Relaxed structures from a DFT study of an adlayer of EtCp on Ni/Si-terminated NiSi(010) (axes b < a < c)

They can include metastable forms and reference structures, such as a clean host or a free molecule. Learned potentials proposed many of the starting structures, and made any amorphous part.

A slab (C21H27Ni60Si60), relaxed in rev-vdW-DF2 with the first 48 atoms held:
168
Lattice="15.2252 0 0 -4.7476 11.3801 0 0 0 27.5" pbc="T T F"
Ni 6.304 1.151 6
Ni 13.917 1.151 6
Ni 0.941 2.584 6
Ni 8.554 2.584 6
Si 3.21 2.788 6
Si 10.822 2.788 6
Si -1.292 3.429 6
Si 6.32 3.429 6
Ni 2.184 4.944 6
Ni 9.797 4.944 6
Ni 4.434 6.378 6
Ni 12.046 6.378 6
Si -0.91 6.582 6
Si 6.702 6.582 6
Si 2.2 7.222 6
Si 9.813 7.222 6
Ni -1.936 8.738 6
Ni 5.677 8.738 6
Ni 0.314 10.171 6
Ni 7.926 10.171 6
Si 2.582 10.375 6
Si 10.195 10.375 6
Si -1.92 11.015 6
Si 5.693 11.015 6
Si 4.785 0.365 7.682
Si 12.397 0.365 7.682
Si 0.283 1.005 7.682
Si 7.895 1.005 7.682
Ni 2.552 1.209 7.682
Ni 10.164 1.209 7.682
Ni 4.801 2.643 7.682
Ni 12.414 2.643 7.682
Si 0.665 4.158 7.682
Si 8.277 4.158 7.682
Si 3.775 4.798 7.682
Si 11.388 4.798 7.682
Ni -1.569 5.003 7.682
Ni 6.044 5.003 7.682
Ni 0.681 6.436 7.682
Ni 8.294 6.436 7.682
Si 4.157 7.952 7.682
Si 11.77 7.952 7.682
Si -0.345 8.592 7.682
Si 7.268 8.592 7.682
Ni 1.924 8.796 7.682
Ni 9.537 8.796 7.682
Ni -3.439 10.229 7.682
Ni 4.174 10.229 7.682
Si 10.775 2.86 9.247
Si 2.447 10.418 9.243
Si 5.797 10.942 9.225
Ni 8.518 2.614 9.316
Si -1.225 3.392 9.313
Si -0.926 6.589 9.344
Si 2.204 7.167 9.324
Ni 7.964 10.131 9.34
Ni 13.936 1.093 9.402
Ni 6.245 1.174 9.354
Ni 0.963 2.547 9.357
Si 3.24 2.765 9.376
Si 6.316 3.477 9.392
Ni 2.223 4.888 9.427
Ni 9.764 4.963 9.359
Ni 4.459 6.348 9.392
Ni 12.031 6.397 9.398
Si 6.736 6.558 9.4
Si 9.793 7.219 9.354
Ni -1.962 8.739 9.428
Ni 5.703 8.681 9.365
Ni 0.225 10.174 9.389
Si 10.24 10.365 9.397
Si -1.974 11.012 9.374
Ni 10.172 1.211 10.73
Ni 4.147 10.261 10.661
Ni 12.401 2.598 10.834
Si 7.93 1.003 10.906
Si 12.271 0.294 11.028
Ni 2.533 1.21 11.035
Si 11.437 4.722 10.951
Ni -1.538 4.964 10.985
Ni 0.686 6.419 10.996
Si 4.08 7.989 10.953
Ni 1.921 8.791 10.956
Ni 9.532 8.773 11.018
Si 0.278 1.044 11.138
Ni 4.866 2.615 11.072
Si 0.613 4.099 11.059
Si 8.345 4.154 11.092
Si 3.939 4.763 11.077
Ni 8.273 6.484 11.129
Si 11.749 7.991 11.122
Si -0.303 8.56 11.055
Si 7.266 8.752 11.145
Si 4.752 0.326 11.18
Ni 6.182 5.002 11.207
Ni -3.512 10.271 11.231
Ni 2.207 4.886 12.386
Ni 5.396 8.952 12.445
Ni 6.43 1.042 12.528
Ni 13.739 1.1 12.502
Ni 8.767 2.369 12.543
Ni 9.912 4.793 12.541
Ni 12.081 6.273 12.475
Ni 4.452 6.462 12.523
Si 2.741 10.395 12.483
Si 3.145 2.825 12.621
Si -1.4 3.363 12.623
Si -0.902 6.612 12.635
Si 2.23 7.141 12.638
Ni -1.889 8.749 12.641
Si 5.32 11.293 12.627
Si 11.016 2.783 12.678
Si 6.59 3.258 12.668
Si 9.919 7.071 12.658
Si 9.832 10.291 12.733
Si -1.872 11.031 12.739
Ni 0.797 2.571 12.811
Si 6.701 6.99 12.819
Ni 0.405 10.08 12.776
Ni 7.458 10.371 12.894
C 2.58 0.708 14.335
C 1.337 7.618 14.308
C 9.32 7.854 14.291
C 1.179 1.285 14.425
C 3.431 1.987 14.442
C -0.156 7.133 14.364
C 7.768 7.661 14.417
C -0.975 8.426 14.473
C 9.635 9.377 14.454
H 0.325 0.627 14.586
C 1.274 9.09 14.59
H 4.498 1.882 14.667
C -0.045 9.523 14.749
C 7.265 9.034 14.802
C 8.293 9.966 14.833
H 3.037 4.987 14.896
H 12.921 5.32 14.908
H 5.129 8.754 14.913
H -1.919 8.39 15.036
H 2.127 9.636 15
C 1.272 2.547 15.088
H 1.926 7.109 15.095
H 9.816 7.299 15.107
H 2.745 0.081 15.239
C 2.618 2.945 15.191
H 7.544 6.932 15.217
H 10.425 9.562 15.202
H 0.233 5.245 15.286
H -0.322 10.447 15.256
H 8.196 10.941 15.319
H 5.258 4.015 15.425
H 0.432 3.081 15.532
C -0.366 6.142 15.519
C 5.943 9.22 15.502
H 5.709 10.296 15.561
C 3.107 4.244 15.73
C -1.811 5.736 15.804
C 4.549 4.238 16.239
H -2.416 6.587 16.153
H 0.075 6.584 16.435
H 2.412 4.601 16.508
H -1.849 4.963 16.587
H 4.815 5.226 16.644
H 6.115 7.519 16.878
C 5.954 8.607 16.911
H 4.694 3.491 17.033
H 4.992 8.788 17.412
H 6.75 9.049 17.528

A slab (C28H36Ni60Si60), relaxed in rev-vdW-DF2 with the first 48 atoms held:
184
Lattice="15.2252 0 0 -4.7476 11.3801 0 0 0 27.5" pbc="T T F"
Ni 6.304 1.151 6
Ni 13.917 1.151 6
Ni 0.941 2.584 6
Ni 8.554 2.584 6
Si 3.21 2.788 6
Si 10.822 2.788 6
Si -1.292 3.429 6
Si 6.32 3.429 6
Ni 2.184 4.944 6
Ni 9.797 4.944 6
Ni 4.434 6.378 6
Ni 12.046 6.378 6
Si -0.91 6.582 6
Si 6.702 6.582 6
Si 2.2 7.222 6
Si 9.813 7.222 6
Ni -1.936 8.738 6
Ni 5.677 8.738 6
Ni 0.314 10.171 6
Ni 7.926 10.171 6
Si 2.582 10.375 6
Si 10.195 10.375 6
Si -1.92 11.015 6
Si 5.693 11.015 6
Si 4.785 0.365 7.682
Si 12.397 0.365 7.682
Si 0.283 1.005 7.682
Si 7.895 1.005 7.682
Ni 2.552 1.209 7.682
Ni 10.164 1.209 7.682
Ni 4.801 2.643 7.682
Ni 12.414 2.643 7.682
Si 0.665 4.158 7.682
Si 8.277 4.158 7.682
Si 3.775 4.798 7.682
Si 11.388 4.798 7.682
Ni -1.569 5.003 7.682
Ni 6.044 5.003 7.682
Ni 0.681 6.436 7.682
Ni 8.294 6.436 7.682
Si 4.157 7.952 7.682
Si 11.77 7.952 7.682
Si -0.345 8.592 7.682
Si 7.268 8.592 7.682
Ni 1.924 8.796 7.682
Ni 9.537 8.796 7.682
Ni -3.439 10.229 7.682
Ni 4.174 10.229 7.682
Ni 0.947 2.566 9.324
Ni 8.556 2.568 9.319
Si 3.207 2.787 9.323
Si 10.81 2.8 9.314
Si -1.274 3.398 9.329
Si 6.336 3.402 9.325
Si -0.922 6.599 9.333
Si 6.694 6.591 9.333
Si 2.199 7.2 9.333
Si 9.814 7.197 9.329
Si -1.911 11.006 9.333
Si 5.703 10.992 9.322
Ni 6.294 1.116 9.377
Ni 13.912 1.111 9.398
Ni 2.178 4.916 9.379
Ni 9.787 4.92 9.375
Ni 4.422 6.394 9.4
Ni 12.032 6.396 9.401
Ni -1.945 8.741 9.412
Ni 5.669 8.732 9.407
Ni 0.295 10.162 9.379
Ni 7.913 10.16 9.38
Si 2.584 10.378 9.361
Si 10.203 10.374 9.363
Si 0.354 1.114 11.047
Si 7.943 1.097 11.022
Ni 2.582 1.225 10.995
Ni 10.18 1.214 10.966
Ni 4.805 2.621 10.994
Ni 12.391 2.618 10.973
Si 0.612 4.119 11.038
Si 8.238 4.124 11.04
Si 3.842 4.732 10.973
Si 11.442 4.735 10.988
Ni -1.55 5.005 10.974
Ni 6.071 4.996 10.983
Ni 0.674 6.427 11
Ni 8.288 6.425 11
Ni 1.913 8.781 11.002
Ni 9.517 8.766 10.995
Si 4.733 0.317 11.124
Si 12.312 0.312 11.117
Si 4.121 7.998 11.094
Si 11.738 8.001 11.1
Si 7.277 8.549 11.068
Si -0.325 8.557 11.067
Ni -3.408 10.275 11.109
Ni 4.199 10.267 11.093
Ni 2.204 4.852 12.409
Ni 9.825 4.851 12.444
Si 2.436 10.498 12.445
Si 10.005 10.492 12.399
Ni 6.288 1.165 12.496
Ni 13.883 1.172 12.458
Ni 4.393 6.325 12.494
Ni 12.016 6.33 12.5
Si 3.184 2.815 12.644
Si -1.301 3.428 12.602
Si 6.356 3.427 12.635
Si -0.941 6.607 12.642
Si 6.661 6.589 12.635
Ni 8.472 2.564 12.707
Si 10.785 2.799 12.674
Si 2.188 7.097 12.656
Si 9.815 7.095 12.66
Ni -1.935 8.748 12.667
Ni 5.667 8.74 12.671
Si -1.903 11.056 12.726
Si 5.664 11.067 12.728
Ni 0.838 2.592 12.784
Ni 0.274 10.084 12.792
Ni 7.852 10.082 12.786
C 2.534 0.711 14.327
C 10.161 0.739 14.327
C 7.442 7.087 14.327
C 1.295 7.628 14.308
C 8.908 7.626 14.307
C 1.142 1.318 14.405
C 11.16 1.913 14.419
C -0.188 7.106 14.372
C 8.85 1.516 14.472
C 3.411 1.976 14.456
C 6.527 8.304 14.546
C -1.042 8.374 14.516
C 8.761 9.107 14.536
H 0.285 0.664 14.577
H 12.221 1.661 14.553
C 1.193 9.108 14.551
H 7.952 0.931 14.701
H 4.468 1.831 14.713
C 7.413 9.458 14.732
C -0.14 9.496 14.758
H 12.963 5.203 14.897
H 3.112 4.951 14.993
H 2.029 9.672 14.974
H 9.576 9.694 14.966
C 1.264 2.55 15.13
H 7.304 6.309 15.095
H 1.885 7.162 15.123
H 9.499 7.182 15.13
H -1.968 8.309 15.103
H 2.676 0.073 15.228
H 10.281 0.097 15.23
C 2.604 2.922 15.249
H 0.276 5.215 15.248
H 4.759 7.248 15.155
H 7.096 10.364 15.248
H 4.639 9 15.345
H -0.433 10.41 15.275
C 9.166 2.628 15.376
C 10.525 2.833 15.383
H 7.445 3.854 15.353
C -0.353 6.085 15.507
C 5.327 8.144 15.467
H 0.427 3.09 15.574
H 5.248 3.889 15.622
C 3.107 4.202 15.823
C -1.779 5.62 15.798
H 11.048 3.651 15.881
C 8.129 3.418 16.108
H -2.413 6.443 16.165
C 4.517 4.133 16.407
H 9.255 5.255 16.435
H 0.081 6.522 16.429
H 2.384 4.578 16.566
H -1.779 4.835 16.57
H 7.497 2.725 16.694
H 4.806 5.101 16.842
C 5.739 8.025 16.944
C 8.673 4.52 17.013
H 6.437 7.188 17.095
H 4.592 3.366 17.195
H 6.235 8.943 17.294
H 7.854 5.056 17.514
H 4.857 7.852 17.579
H 9.334 4.111 17.792

A slab (C28H36Ni60Si60), relaxed in rev-vdW-DF2 with the first 48 atoms held:
184
Lattice="15.2252 0 0 -4.7476 11.3801 0 0 0 27.5" pbc="T T F"
Ni 6.304 1.151 6
Ni 13.917 1.151 6
Ni 0.941 2.584 6
Ni 8.554 2.584 6
Si 3.21 2.788 6
Si 10.822 2.788 6
Si -1.292 3.429 6
Si 6.32 3.429 6
Ni 2.184 4.944 6
Ni 9.797 4.944 6
Ni 4.434 6.378 6
Ni 12.046 6.378 6
Si -0.91 6.582 6
Si 6.702 6.582 6
Si 2.2 7.222 6
Si 9.813 7.222 6
Ni -1.936 8.738 6
Ni 5.677 8.738 6
Ni 0.314 10.171 6
Ni 7.926 10.171 6
Si 2.582 10.375 6
Si 10.195 10.375 6
Si -1.92 11.015 6
Si 5.693 11.015 6
Si 4.785 0.365 7.682
Si 12.397 0.365 7.682
Si 0.283 1.005 7.682
Si 7.895 1.005 7.682
Ni 2.552 1.209 7.682
Ni 10.164 1.209 7.682
Ni 4.801 2.643 7.682
Ni 12.414 2.643 7.682
Si 0.665 4.158 7.682
Si 8.277 4.158 7.682
Si 3.775 4.798 7.682
Si 11.388 4.798 7.682
Ni -1.569 5.003 7.682
Ni 6.044 5.003 7.682
Ni 0.681 6.436 7.682
Ni 8.294 6.436 7.682
Si 4.157 7.952 7.682
Si 11.77 7.952 7.682
Si -0.345 8.592 7.682
Si 7.268 8.592 7.682
Ni 1.924 8.796 7.682
Ni 9.537 8.796 7.682
Ni -3.439 10.229 7.682
Ni 4.174 10.229 7.682
Ni 0.96 2.549 9.334
Ni 8.544 2.581 9.318
Si 3.218 2.783 9.344
Si 10.799 2.804 9.302
Si -1.248 3.388 9.32
Si 6.325 3.433 9.347
Si -0.911 6.587 9.34
Si 2.199 7.188 9.322
Si 9.812 7.2 9.341
Si 2.544 10.4 9.328
Si 5.704 10.985 9.312
Ni 6.275 1.142 9.366
Ni 13.927 1.104 9.399
Ni 2.197 4.907 9.392
Ni 9.782 4.929 9.382
Ni 4.434 6.38 9.388
Ni 12.046 6.388 9.385
Si 6.714 6.591 9.359
Ni -1.944 8.738 9.411
Ni 5.663 8.724 9.39
Ni 0.273 10.168 9.38
Ni 7.929 10.161 9.359
Si 10.227 10.37 9.39
Si -1.942 11.003 9.354
Ni 10.16 1.224 10.94
Ni 12.409 2.598 10.943
Si 7.918 1.114 11.014
Ni 2.564 1.216 11.012
Ni 4.816 2.626 11.012
Si 0.644 4.099 11.046
Si 8.236 4.136 11.049
Si 11.467 4.717 10.963
Si 3.882 4.763 11.02
Ni -1.514 4.967 10.972
Ni 6.108 5.032 11.028
Ni 0.699 6.416 11.002
Si 4.062 7.99 11.019
Si 7.301 8.576 11.038
Ni 1.899 8.787 10.983
Ni 9.544 8.784 10.998
Ni 4.133 10.3 10.997
Si 4.73 0.323 11.137
Si 12.306 0.331 11.05
Si 0.337 1.023 11.068
Ni 8.291 6.441 11.063
Si 11.761 8 11.079
Si -0.323 8.547 11.058
Ni -3.458 10.259 11.193
Ni 9.851 4.834 12.424
Ni 2.225 4.852 12.423
Ni 12.099 6.297 12.43
Ni 5.56 8.782 12.43
Si 2.455 10.5 12.447
Ni 13.885 1.03 12.474
Ni 6.291 1.171 12.519
Si -1.284 3.311 12.549
Ni 4.489 6.394 12.517
Si 10.798 2.782 12.631
Si -0.893 6.59 12.638
Si 9.946 7.074 12.573
Ni 7.716 10.157 12.624
Ni 8.472 2.566 12.712
Si 3.196 2.803 12.654
Si 6.358 3.444 12.659
Si 2.242 7.1 12.654
Ni -1.913 8.729 12.663
Si -1.903 11.039 12.736
Si 5.616 11.069 12.696
Ni 0.851 2.538 12.766
Si 6.788 6.856 12.817
Ni 0.29 10.076 12.788
Si 9.994 10.228 12.759
C 2.544 0.691 14.34
C 10.16 0.738 14.309
C 1.335 7.624 14.303
C 9.43 7.734 14.27
C 1.15 1.292 14.41
C 11.173 1.904 14.369
C -0.145 7.095 14.365
C 8.858 1.522 14.49
H 12.232 1.642 14.494
C 3.415 1.962 14.467
C 7.909 7.433 14.465
C -1.005 8.359 14.498
C 1.225 9.104 14.548
C 9.665 9.266 14.471
H 0.295 0.638 14.588
H 7.958 0.947 14.732
H 4.47 1.822 14.733
H 5.25 9.042 14.701
C -0.111 9.486 14.751
H 13.042 5.146 14.859
C 7.36 8.732 14.944
C 8.285 9.748 14.862
H 3.308 4.893 15.049
H 10.012 7.17 15.02
H 2.059 9.671 14.97
C 1.261 2.533 15.122
H 1.928 7.16 15.116
H -1.94 8.29 15.074
H 2.688 0.055 15.241
H 10.324 0.091 15.197
C 2.599 2.909 15.248
H 7.752 6.615 15.188
C 9.199 2.658 15.343
C 10.561 2.853 15.316
H 0.338 5.217 15.254
H 10.416 9.468 15.256
H -0.411 10.395 15.271
H 8.106 10.745 15.274
H 7.406 3.808 15.475
C -0.31 6.076 15.5
C 5.977 8.844 15.525
H 0.42 3.072 15.558
H 5.4 6.741 15.574
H 11.087 3.689 15.781
C -1.732 5.585 15.766
C 3.109 4.162 15.869
H 5.218 3.648 16.019
C 8.219 3.46 16.14
H -2.392 6.399 16.105
H 5.933 9.723 16.188
C 5.502 7.593 16.265
H 0.101 6.523 16.428
H 8.72 4.361 16.533
H 2.319 4.609 16.494
H -1.734 4.811 16.549
C 4.395 3.968 16.674
H 4.513 7.772 16.715
H 7.051 1.786 16.927
H 6.196 7.306 17.07
H 4.701 4.907 17.158
C 7.622 2.65 17.301
H 4.264 3.204 17.455
H 6.943 3.266 17.907
H 8.419 2.269 17.956

A slab (C28H36Ni60Si60), relaxed in rev-vdW-DF2 with the first 48 atoms held:
184
Lattice="15.2252 0 0 -4.7476 11.3801 0 0 0 27.5" pbc="T T F"
Ni 6.304 1.151 6
Ni 13.917 1.151 6
Ni 0.941 2.584 6
Ni 8.554 2.584 6
Si 3.21 2.788 6
Si 10.822 2.788 6
Si -1.292 3.429 6
Si 6.32 3.429 6
Ni 2.184 4.944 6
Ni 9.797 4.944 6
Ni 4.434 6.378 6
Ni 12.046 6.378 6
Si -0.91 6.582 6
Si 6.702 6.582 6
Si 2.2 7.222 6
Si 9.813 7.222 6
Ni -1.936 8.738 6
Ni 5.677 8.738 6
Ni 0.314 10.171 6
Ni 7.926 10.171 6
Si 2.582 10.375 6
Si 10.195 10.375 6
Si -1.92 11.015 6
Si 5.693 11.015 6
Si 4.785 0.365 7.682
Si 12.397 0.365 7.682
Si 0.283 1.005 7.682
Si 7.895 1.005 7.682
Ni 2.552 1.209 7.682
Ni 10.164 1.209 7.682
Ni 4.801 2.643 7.682
Ni 12.414 2.643 7.682
Si 0.665 4.158 7.682
Si 8.277 4.158 7.682
Si 3.775 4.798 7.682
Si 11.388 4.798 7.682
Ni -1.569 5.003 7.682
Ni 6.044 5.003 7.682
Ni 0.681 6.436 7.682
Ni 8.294 6.436 7.682
Si 4.157 7.952 7.682
Si 11.77 7.952 7.682
Si -0.345 8.592 7.682
Si 7.268 8.592 7.682
Ni 1.924 8.796 7.682
Ni 9.537 8.796 7.682
Ni -3.439 10.229 7.682
Ni 4.174 10.229 7.682
Ni 0.948 2.566 9.324
Ni 8.554 2.566 9.32
Si 3.207 2.79 9.323
Si 10.807 2.795 9.313
Si -1.271 3.396 9.326
Si 6.334 3.401 9.324
Si -0.918 6.601 9.332
Si 6.689 6.596 9.329
Si 2.201 7.203 9.335
Si 9.818 7.195 9.323
Si -1.911 11.006 9.333
Si 5.7 10.99 9.323
Ni 6.294 1.115 9.379
Ni 13.911 1.11 9.397
Ni 2.179 4.92 9.378
Ni 9.787 4.917 9.371
Ni 4.421 6.397 9.403
Ni 12.035 6.395 9.396
Ni -1.944 8.742 9.411
Ni 5.666 8.732 9.408
Ni 0.297 10.163 9.379
Ni 7.908 10.159 9.383
Si 2.587 10.376 9.365
Si 10.199 10.376 9.361
Si 0.352 1.111 11.046
Si 7.942 1.095 11.027
Ni 2.58 1.228 10.993
Ni 10.18 1.208 10.968
Ni 4.803 2.624 10.994
Ni 12.391 2.61 10.966
Si 0.618 4.124 11.035
Si 8.232 4.125 11.037
Si 3.84 4.738 10.979
Si 11.447 4.729 10.979
Ni -1.547 5.006 10.966
Ni 6.068 4.999 10.981
Ni 0.68 6.43 11
Ni 8.29 6.426 10.981
Ni 1.917 8.783 11.008
Ni 9.513 8.767 10.984
Si 4.729 0.32 11.123
Si 12.311 0.301 11.127
Si 4.13 8 11.108
Si 11.735 8.003 11.089
Si -0.323 8.558 11.068
Si 7.267 8.553 11.083
Ni -3.413 10.275 11.107
Ni 4.199 10.267 11.107
Ni 2.205 4.855 12.418
Ni 9.825 4.857 12.425
Si 9.998 10.486 12.402
Ni 6.284 1.169 12.498
Ni 13.884 1.17 12.459
Ni 4.394 6.326 12.509
Ni 12.02 6.328 12.482
Si 2.427 10.501 12.454
Si 3.184 2.814 12.648
Si -1.298 3.424 12.585
Si 6.351 3.431 12.639
Si -0.94 6.602 12.635
Si 6.672 6.579 12.626
Si 9.826 7.098 12.638
Ni 8.47 2.566 12.707
Si 10.782 2.808 12.658
Si 2.186 7.101 12.668
Ni -1.944 8.741 12.662
Ni 5.663 8.716 12.715
Si -1.913 11.056 12.722
Si 5.673 11.055 12.741
Ni 0.838 2.594 12.777
Ni 0.26 10.09 12.787
Ni 7.848 10.071 12.806
C 2.52 0.71 14.322
C 10.187 0.758 14.322
C 7.486 7.027 14.309
C 1.274 7.637 14.31
C 8.931 7.612 14.288
C 1.132 1.326 14.398
C 11.17 1.946 14.402
C -0.201 7.088 14.369
C 8.866 1.516 14.47
H 12.233 1.706 14.539
C 3.405 1.97 14.456
C -1.081 8.338 14.512
C 1.141 9.117 14.543
C 8.738 9.087 14.529
H 0.273 0.675 14.573
C 6.533 8.197 14.599
H 7.975 0.919 14.702
H 4.46 1.815 14.713
C -0.202 9.478 14.745
C 7.378 9.383 14.757
H 12.981 5.151 14.879
H 3.226 4.918 15.026
H 7.383 6.215 15.048
H 4.047 9.448 15.04
H 1.951 9.697 14.987
H 9.532 9.689 14.976
C 1.262 2.553 15.134
H 1.865 7.188 15.134
H 9.538 7.18 15.107
H -2.004 8.255 15.1
H 2.654 0.073 15.224
H 10.328 0.134 15.23
H 0.294 5.2 15.231
H 4.863 7.017 15.213
C 2.603 2.915 15.256
H 7.041 10.278 15.281
H -0.511 10.385 15.263
C 9.169 2.636 15.367
C 10.525 2.862 15.364
H 7.423 3.828 15.359
C -0.349 6.057 15.496
H 0.429 3.094 15.582
C 5.436 7.881 15.6
H 5.252 3.739 15.836
C -1.767 5.566 15.784
H 11.039 3.687 15.857
C 3.121 4.177 15.857
C 4.481 9.014 15.955
C 8.124 3.408 16.107
H -2.414 6.375 16.159
H 9.232 5.258 16.423
H 0.078 6.495 16.421
H 2.363 4.593 16.541
H -1.755 4.773 16.548
H 5.938 7.524 16.526
H 4.99 9.823 16.5
C 4.475 4.04 16.554
H 3.662 8.649 16.593
H 7.513 2.703 16.702
C 8.655 4.522 17.005
H 4.784 4.998 16.997
H 4.439 3.286 17.355
H 7.829 5.055 17.498
H 9.317 4.125 17.789

A slab (C28H36Ni60Si60), relaxed in rev-vdW-DF2 with the first 48 atoms held:
184
Lattice="15.2252 0 0 -4.7476 11.3801 0 0 0 27.5" pbc="T T F"
Ni 6.304 1.151 6
Ni 13.917 1.151 6
Ni 0.941 2.584 6
Ni 8.554 2.584 6
Si 3.21 2.788 6
Si 10.822 2.788 6
Si -1.292 3.429 6
Si 6.32 3.429 6
Ni 2.184 4.944 6
Ni 9.797 4.944 6
Ni 4.434 6.378 6
Ni 12.046 6.378 6
Si -0.91 6.582 6
Si 6.702 6.582 6
Si 2.2 7.222 6
Si 9.813 7.222 6
Ni -1.936 8.738 6
Ni 5.677 8.738 6
Ni 0.314 10.171 6
Ni 7.926 10.171 6
Si 2.582 10.375 6
Si 10.195 10.375 6
Si -1.92 11.015 6
Si 5.693 11.015 6
Si 4.785 0.365 7.682
Si 12.397 0.365 7.682
Si 0.283 1.005 7.682
Si 7.895 1.005 7.682
Ni 2.552 1.209 7.682
Ni 10.164 1.209 7.682
Ni 4.801 2.643 7.682
Ni 12.414 2.643 7.682
Si 0.665 4.158 7.682
Si 8.277 4.158 7.682
Si 3.775 4.798 7.682
Si 11.388 4.798 7.682
Ni -1.569 5.003 7.682
Ni 6.044 5.003 7.682
Ni 0.681 6.436 7.682
Ni 8.294 6.436 7.682
Si 4.157 7.952 7.682
Si 11.77 7.952 7.682
Si -0.345 8.592 7.682
Si 7.268 8.592 7.682
Ni 1.924 8.796 7.682
Ni 9.537 8.796 7.682
Ni -3.439 10.229 7.682
Ni 4.174 10.229 7.682
Ni 0.948 2.566 9.324
Ni 8.555 2.568 9.319
Si 3.208 2.787 9.324
Si 10.807 2.799 9.313
Si -1.272 3.398 9.328
Si 6.336 3.402 9.325
Si -0.922 6.6 9.332
Si 6.693 6.589 9.334
Si 2.199 7.201 9.334
Si 9.814 7.196 9.329
Si -1.91 11.007 9.333
Si 5.702 10.991 9.322
Ni 6.294 1.116 9.377
Ni 13.912 1.11 9.398
Ni 2.178 4.917 9.379
Ni 9.785 4.919 9.375
Ni 4.422 6.394 9.401
Ni 12.032 6.396 9.4
Ni -1.945 8.742 9.412
Ni 5.668 8.731 9.408
Ni 0.296 10.163 9.379
Ni 7.912 10.159 9.38
Si 2.585 10.378 9.362
Si 10.203 10.373 9.363
Si 0.356 1.114 11.046
Si 7.941 1.102 11.028
Ni 2.584 1.226 10.997
Ni 10.178 1.212 10.966
Ni 4.807 2.622 10.996
Ni 12.39 2.615 10.966
Si 0.611 4.12 11.036
Si 8.236 4.12 11.043
Si 3.843 4.733 10.973
Si 11.443 4.734 10.986
Ni -1.55 5.007 10.971
Ni 6.071 4.994 10.987
Ni 0.674 6.428 11
Ni 8.287 6.423 11
Ni 1.914 8.784 11.003
Ni 9.516 8.764 10.995
Si 4.735 0.318 11.125
Si 12.311 0.308 11.118
Si 4.122 7.999 11.095
Si 11.738 8.002 11.099
Si 7.276 8.547 11.069
Si -0.324 8.559 11.066
Ni -3.406 10.277 11.108
Ni 4.199 10.268 11.097
Ni 2.203 4.854 12.406
Ni 9.825 4.851 12.44
Si 2.437 10.501 12.449
Si 10.005 10.491 12.395
Ni 6.287 1.166 12.504
Ni 13.882 1.171 12.453
Ni 4.392 6.325 12.495
Ni 12.016 6.33 12.497
Si 3.183 2.817 12.641
Si -1.306 3.427 12.595
Si 6.352 3.429 12.648
Si -0.942 6.61 12.639
Si 6.661 6.585 12.636
Ni 8.469 2.566 12.719
Si 10.786 2.799 12.665
Si 2.187 7.099 12.657
Si 9.815 7.094 12.658
Ni 5.668 8.736 12.676
Ni -1.935 8.751 12.665
Si -1.902 11.059 12.727
Si 5.668 11.064 12.73
Ni 0.834 2.593 12.785
Ni 0.274 10.086 12.793
Ni 7.854 10.076 12.789
C 2.526 0.713 14.329
C 10.175 0.742 14.327
C 7.444 7.078 14.329
C 1.292 7.629 14.308
C 8.91 7.616 14.309
C 1.128 1.304 14.397
C 11.17 1.921 14.41
C -0.192 7.11 14.37
C 8.86 1.512 14.479
H 12.232 1.673 14.54
C 3.391 1.988 14.459
C -1.044 8.38 14.513
C 8.763 9.097 14.541
H 0.277 0.643 14.565
C 6.529 8.294 14.551
C 1.193 9.109 14.553
H 7.966 0.919 14.702
H 4.445 1.854 14.733
C 7.416 9.448 14.736
C -0.14 9.499 14.76
H 3.096 4.954 14.944
H 12.954 5.211 14.889
H 2.03 9.671 14.977
H 9.579 9.684 14.968
C 1.228 2.546 15.104
H 7.307 6.294 15.093
H 1.88 7.161 15.123
H 9.502 7.167 15.129
H -1.97 8.316 15.1
H 2.672 0.077 15.23
H 10.302 0.104 15.232
C 2.564 2.936 15.229
H 0.262 5.217 15.247
H 4.754 7.246 15.156
H -0.431 10.414 15.277
H 7.098 10.354 15.251
C 9.176 2.629 15.372
C 10.533 2.842 15.369
H 4.651 8.997 15.365
H 0.384 3.08 15.542
H 7.409 3.816 15.48
C -0.363 6.09 15.504
C 5.332 8.134 15.474
H 5.19 3.886 15.72
C 3.044 4.228 15.793
C -1.791 5.629 15.792
H 11.043 3.672 15.863
C 8.171 3.399 16.167
H -2.425 6.454 16.153
H 0.07 6.525 16.427
C 4.419 4.163 16.454
H 2.287 4.627 16.489
H -1.796 4.845 16.565
H 8.671 4.255 16.651
H 6.882 1.733 16.758
H 4.697 5.141 16.875
C 5.748 7.995 16.948
H 6.428 7.141 17.09
C 7.479 2.531 17.227
H 4.437 3.421 17.266
H 6.264 8.899 17.303
H 4.865 7.835 17.586
H 8.223 2.054 17.883
H 6.804 3.131 17.853
